Relaxed structures from a DFT study of one Cd atom on free-standing pristine graphene

They can include metastable forms and reference structures, such as a clean host or a free molecule. Learned potentials proposed many of the starting structures, and made any amorphous part.

A slab (C72Cd), relaxed in r2SCAN+rVV10:
73
Lattice="14.7285 0 0 -7.3642 12.7552 0 0 0 14" pbc="T T F"
C 1.228 0.709 5.321
C 3.682 0.709 5.328
C 6.137 0.709 5.326
C 8.592 0.709 5.324
C 11.047 0.709 5.323
C 13.501 0.709 5.318
C 0 1.418 5.319
C 2.455 1.418 5.327
C 4.91 1.417 5.328
C 7.364 1.417 5.324
C 9.819 1.417 5.323
C 12.274 1.418 5.32
C 0 2.835 5.322
C 2.455 2.835 5.328
C 4.91 2.835 5.327
C 7.364 2.835 5.322
C 9.819 2.835 5.319
C 12.274 2.835 5.32
C -1.227 3.543 5.32
C 1.227 3.543 5.325
C 3.682 3.543 5.328
C 6.137 3.543 5.324
C 8.592 3.543 5.319
C 11.046 3.543 5.318
C -1.227 4.96 5.318
C 1.228 4.96 5.324
C 3.682 4.96 5.327
C 6.137 4.96 5.324
C 8.592 4.96 5.319
C 11.047 4.96 5.316
C -2.455 5.669 5.316
C 0 5.669 5.32
C 2.455 5.669 5.326
C 4.909 5.669 5.327
C 7.364 5.669 5.322
C 9.819 5.669 5.317
C -2.455 7.086 5.316
C 0 7.086 5.319
C 2.455 7.086 5.325
C 4.91 7.086 5.328
C 7.364 7.086 5.324
C 9.819 7.086 5.318
C -3.682 7.795 5.318
C -1.227 7.795 5.317
C 1.227 7.795 5.322
C 3.682 7.795 5.328
C 6.137 7.795 5.327
C 8.592 7.795 5.322
C -3.682 9.212 5.321
C -1.227 9.212 5.319
C 1.228 9.212 5.323
C 3.682 9.212 5.328
C 6.137 9.212 5.328
C 8.592 9.212 5.324
C -4.909 9.921 5.324
C -2.455 9.921 5.321
C 0 9.921 5.322
C 2.455 9.921 5.326
C 4.909 9.921 5.328
C 7.364 9.921 5.325
C -4.909 11.338 5.325
C -2.455 11.338 5.325
C 0 11.338 5.324
C 2.455 11.338 5.326
C 4.91 11.338 5.325
C 7.364 11.338 5.32
C -6.137 12.047 5.321
C -3.682 12.047 5.327
C -1.227 12.047 5.325
C 1.227 12.047 5.325
C 3.682 12.047 5.326
C 6.137 12.047 5.319
Cd 7.267 12.736 8.684

A slab (C72Cd), relaxed in r2SCAN+rVV10:
73
Lattice="14.7285 0 0 -7.3642 12.7552 0 0 0 14" pbc="T T F"
C 1.215 0.709 5.326
C 11.034 0.709 5.35
C 13.488 0.709 5.325
C -0.013 1.418 5.326
C 2.442 1.417 5.343
C 12.261 1.417 5.341
C -0.013 2.835 5.342
C 6.124 9.212 5.348
C 4.897 9.921 5.345
C 7.351 9.921 5.341
C -4.922 11.338 5.345
C 4.897 11.338 5.336
C 7.351 11.338 5.325
C -6.15 12.047 5.327
C 3.669 12.047 5.347
C 6.124 12.047 5.323
C 3.669 0.709 5.356
C 6.124 0.709 5.374
C 8.579 0.709 5.37
C 4.896 1.417 5.368
C 7.351 1.417 5.376
C 9.806 1.417 5.364
C 2.442 2.834 5.352
C 4.897 2.834 5.37
C 7.351 2.834 5.378
C 9.806 2.834 5.371
C 12.261 2.835 5.353
C -1.24 3.543 5.353
C 1.214 3.543 5.351
C 3.669 3.543 5.364
C 6.124 3.543 5.377
C 8.579 3.543 5.378
C 11.033 3.543 5.367
C -1.24 4.96 5.366
C 1.215 4.96 5.362
C 3.669 4.96 5.367
C 6.124 4.96 5.376
C 8.579 4.96 5.379
C 11.034 4.96 5.375
C -2.468 5.669 5.374
C -0.013 5.669 5.367
C 2.442 5.669 5.366
C 4.897 5.669 5.37
C 7.351 5.669 5.377
C 9.806 5.669 5.379
C -2.468 7.086 5.378
C -0.013 7.086 5.373
C 2.442 7.086 5.367
C 4.897 7.086 5.365
C 7.352 7.086 5.369
C 9.806 7.086 5.376
C -3.695 7.795 5.376
C -1.24 7.795 5.377
C 1.214 7.795 5.37
C 3.669 7.795 5.362
C 6.124 7.795 5.361
C 8.579 7.795 5.367
C -3.695 9.212 5.37
C -1.24 9.212 5.377
C 1.215 9.212 5.369
C 3.669 9.212 5.356
C 8.579 9.212 5.354
C -4.922 9.921 5.357
C -2.468 9.921 5.373
C -0.013 9.921 5.374
C 2.442 9.921 5.361
C -2.467 11.338 5.369
C -0.013 11.338 5.373
C 2.442 11.338 5.359
C -3.695 12.047 5.357
C -1.24 12.047 5.373
C 1.214 12.047 5.368
Cd -7.281 12.748 8.677

A slab (C72Cd), relaxed in r2SCAN+rVV10:
73
Lattice="14.7285 0 0 -7.3642 12.7552 0 0 0 14" pbc="T T F"
C 1.225 0.704 5.304
C 3.68 0.704 5.33
C 11.044 0.704 5.347
C 13.498 0.704 5.314
C -0.003 1.413 5.308
C 2.452 1.413 5.314
C 4.907 1.413 5.341
C 12.271 1.413 5.331
C -0.002 2.83 5.317
C 2.452 2.83 5.317
C 4.907 2.83 5.333
C 7.362 2.83 5.348
C 9.816 2.83 5.349
C 12.271 2.83 5.334
C -1.23 3.538 5.329
C 1.225 3.539 5.32
C 3.679 3.539 5.325
C 6.134 3.539 5.338
C 8.589 3.539 5.347
C 11.044 3.538 5.343
C -1.23 4.956 5.342
C 1.225 4.956 5.335
C 3.68 4.956 5.331
C 6.134 4.956 5.334
C 8.589 4.956 5.341
C 11.044 4.956 5.346
C -0.003 5.664 5.347
C 2.452 5.665 5.339
C 4.907 5.664 5.334
C 7.362 5.664 5.336
C 9.816 5.665 5.345
C 4.907 7.082 5.339
C 7.362 7.082 5.333
C 9.816 7.082 5.345
C 6.134 7.79 5.333
C 8.589 7.79 5.335
C 6.134 9.207 5.328
C 8.589 9.207 5.326
C -4.912 9.916 5.335
C 4.907 9.916 5.34
C 7.361 9.916 5.313
C -4.912 11.333 5.323
C 4.907 11.333 5.334
C 7.362 11.333 5.299
C -6.139 12.042 5.301
C -3.685 12.042 5.339
C 6.134 12.042 5.309
C 6.134 0.704 5.359
C 8.589 0.704 5.368
C 7.361 1.413 5.361
C 9.816 1.413 5.356
C -2.458 5.664 5.35
C -2.457 7.082 5.361
C -0.002 7.082 5.365
C 2.452 7.082 5.355
C -3.685 7.79 5.355
C -1.23 7.79 5.371
C 1.225 7.79 5.369
C 3.679 7.79 5.351
C -3.685 9.207 5.355
C -1.23 9.207 5.38
C 1.225 9.207 5.381
C 3.68 9.207 5.357
C -2.458 9.916 5.369
C -0.003 9.916 5.386
C 2.452 9.916 5.373
C -2.457 11.333 5.362
C -0.003 11.333 5.384
C 2.452 11.333 5.373
C -1.23 12.042 5.372
C 1.225 12.042 5.379
C 3.679 12.042 5.353
Cd 7.48 11.725 8.701

A slab (C72Cd), relaxed in r2SCAN+rVV10:
73
Lattice="14.7285 0 0 -7.3642 12.7552 0 0 0 14" pbc="T T F"
C 1.234 0.723 5.326
C 3.689 0.723 5.342
C 13.507 0.723 5.335
C 0.006 1.432 5.33
C 2.461 1.432 5.335
C 12.28 1.432 5.349
C 0.007 2.849 5.333
C 2.461 2.849 5.335
C 4.916 2.849 5.347
C 12.28 2.849 5.347
C -1.221 3.558 5.336
C 1.234 3.558 5.33
C 3.689 3.558 5.336
C 6.143 3.558 5.347
C 11.053 3.558 5.348
C -1.221 4.975 5.328
C 1.234 4.975 5.324
C 3.689 4.975 5.327
C 6.143 4.975 5.334
C 8.598 4.975 5.337
C 11.053 4.975 5.335
C -2.448 5.683 5.326
C 0.006 5.683 5.321
C 2.461 5.683 5.321
C 4.916 5.683 5.325
C 7.371 5.683 5.329
C 9.825 5.683 5.329
C -2.448 7.1 5.318
C 0.007 7.101 5.319
C 2.461 7.1 5.319
C 4.916 7.1 5.319
C 7.371 7.1 5.318
C 9.826 7.1 5.318
C -3.676 7.809 5.316
C -1.221 7.809 5.319
C 1.234 7.809 5.321
C 3.689 7.809 5.32
C 6.143 7.809 5.317
C 8.598 7.809 5.315
C -3.676 9.226 5.317
C -1.221 9.226 5.325
C 1.234 9.226 5.331
C 3.689 9.226 5.328
C 6.143 9.226 5.319
C 8.598 9.226 5.313
C -4.903 9.935 5.316
C -2.448 9.935 5.326
C 0.006 9.935 5.335
C 2.461 9.935 5.337
C 4.916 9.935 5.328
C 7.371 9.935 5.316
C -4.903 11.352 5.323
C -2.448 11.352 5.338
C 0.007 11.352 5.35
C 4.916 11.352 5.337
C 7.371 11.352 5.319
C -6.13 12.061 5.32
C -3.676 12.061 5.335
C 6.143 12.061 5.33
C 6.143 0.723 5.357
C 8.598 0.723 5.364
C 11.053 0.723 5.357
C 4.916 1.432 5.351
C 7.371 1.432 5.363
C 9.825 1.432 5.363
C 7.371 2.849 5.357
C 9.826 2.849 5.358
C 8.598 3.558 5.353
C 2.461 11.352 5.351
C -1.221 12.061 5.35
C 1.234 12.061 5.358
C 3.689 12.061 5.351
Cd 0.055 0.042 8.687

A slab (C72Cd), relaxed in r2SCAN+rVV10:
73
Lattice="14.7285 0 0 -7.3642 12.7552 0 0 0 14" pbc="T T F"
Cd -0.035 0.059 5.317
C 6.136 0.715 8.636
C 8.591 0.715 8.639
C 4.909 1.423 8.641
C 7.363 1.423 8.635
C 9.818 1.423 8.646
C 4.909 2.841 8.639
C 7.363 2.841 8.634
C 9.818 2.841 8.643
C 3.681 3.549 8.642
C 6.136 3.549 8.633
C 8.591 3.549 8.635
C 11.045 3.549 8.646
C -1.228 4.966 8.643
C 1.227 4.966 8.642
C 3.681 4.966 8.636
C 6.136 4.966 8.632
C 8.591 4.966 8.633
C 11.046 4.966 8.638
C -2.456 5.675 8.636
C -0.001 5.675 8.638
C 2.454 5.675 8.636
C 4.908 5.675 8.633
C 7.363 5.675 8.632
C 9.818 5.675 8.633
C -2.456 7.092 8.63
C -0.001 7.092 8.629
C 2.454 7.092 8.631
C 4.909 7.092 8.635
C 7.363 7.092 8.637
C 9.818 7.092 8.634
C -3.683 7.801 8.632
C -1.228 7.801 8.627
C 1.226 7.801 8.629
C 3.681 7.801 8.635
C 6.136 7.801 8.641
C 8.591 7.801 8.639
C -3.683 9.218 8.637
C -1.228 9.218 8.627
C 1.227 9.218 8.629
C 3.681 9.218 8.641
C -4.91 9.927 8.649
C -2.456 9.927 8.633
C -0.001 9.927 8.628
C 2.454 9.927 8.637
C -2.456 11.344 8.638
C -0.001 11.344 8.631
C 2.454 11.344 8.643
C -1.228 12.053 8.634
C 1.226 12.053 8.637
C 1.227 0.715 8.679
C 3.681 0.715 8.652
C 11.046 0.715 8.659
C 13.5 0.715 8.683
C -0.001 1.424 8.682
C 2.454 1.424 8.664
C 12.273 1.424 8.669
C -0.001 2.841 8.667
C 2.454 2.841 8.655
C 12.273 2.841 8.659
C -1.228 3.549 8.657
C 1.226 3.549 8.655
C 6.136 9.218 8.653
C 8.591 9.218 8.65
C 4.909 9.927 8.654
C 7.363 9.927 8.662
C -4.91 11.344 8.66
C 4.909 11.344 8.666
C 7.364 11.344 8.678
C -6.138 12.053 8.677
C -3.683 12.053 8.65
C 3.681 12.053 8.657
C 6.136 12.053 8.681
